Relaxed structures from a DFT study of the gas-phase ligand exchange MoH2Cp2 + Al(C2H5)3 → MoH(C2H5)Cp2 + AlH(C2H5)2

They can include metastable forms and fragments. Learned potentials proposed many of the starting structures.

A free molecule (12 C, 16 H and 1 Mo atoms, singlet), relaxed in ωB97X-D3(BJ):
29
pbc="F F F"
Mo 0.249 -0.065 0.395
C 0.195 1.432 -1.269
H 1.194 1.497 -1.726
H 0.038 2.435 -0.843
C -0.849 1.165 -2.352
H -0.836 1.932 -3.15
H -0.695 0.189 -2.842
H -1.873 1.145 -1.942
C 1.809 -1.628 0.817
H 2.296 -1.745 1.782
C 0.608 -2.269 0.374
H 0.011 -2.966 0.956
C 0.356 -1.897 -0.99
H -0.462 -2.239 -1.621
C 1.419 -1.051 -1.386
H 1.519 -0.585 -2.363
C 2.299 -0.867 -0.289
H 3.201 -0.258 -0.296
C -1.555 1.359 0.877
H -1.872 2.163 0.219
C -2.011 0.021 0.81
H -2.775 -0.364 0.138
C -1.326 -0.702 1.844
H -1.498 -1.744 2.103
C -0.433 0.188 2.522
H 0.191 -0.04 3.383
C -0.582 1.468 1.904
H -0.051 2.376 2.179
H 1.433 1.048 0.765

The reactants' complex (1 Al, 16 C, 27 H and 1 Mo atoms, singlet), relaxed in ωB97X-D3(BJ):
45
pbc="F F F"
Mo 1.509 -0.35 0.135
C 1.86 -2.553 0.457
H 1.899 -3.022 1.438
C 2.956 -2.004 -0.283
H 3.992 -1.974 0.049
C 2.473 -1.552 -1.555
H 3.06 -1.096 -2.351
C 1.087 -1.84 -1.606
H 0.417 -1.606 -2.428
C 0.706 -2.441 -0.376
H -0.302 -2.759 -0.113
C 1.258 1.295 1.74
H 0.355 1.398 2.337
C 1.506 1.938 0.498
H 0.822 2.611 -0.011
C 2.782 1.528 0.021
H 3.266 1.875 -0.889
C 3.324 0.629 0.996
H 4.311 0.173 0.956
C 2.375 0.474 2.059
H 2.495 -0.118 2.964
H 0.433 0.37 -0.944
H 0.1 -0.613 0.996
Al -1.506 0.014 0.01
C -2.079 -0.773 -1.727
H -1.795 -1.842 -1.773
H -3.184 -0.804 -1.645
C -1.704 -0.074 -3.041
H -2 -0.645 -3.94
H -0.619 0.118 -3.122
H -2.186 0.913 -3.119
C -2.287 -1.021 1.529
H -2.088 -2.106 1.433
H -3.385 -0.923 1.409
C -1.89 -0.548 2.933
H -2.095 0.53 3.067
H -2.421 -1.076 3.746
H -0.81 -0.692 3.115
C -1.835 1.963 0.253
H -2.883 2.015 0.611
H -1.253 2.374 1.098
C -1.691 2.875 -0.974
H -1.795 3.949 -0.735
H -0.72 2.749 -1.485
H -2.457 2.643 -1.731
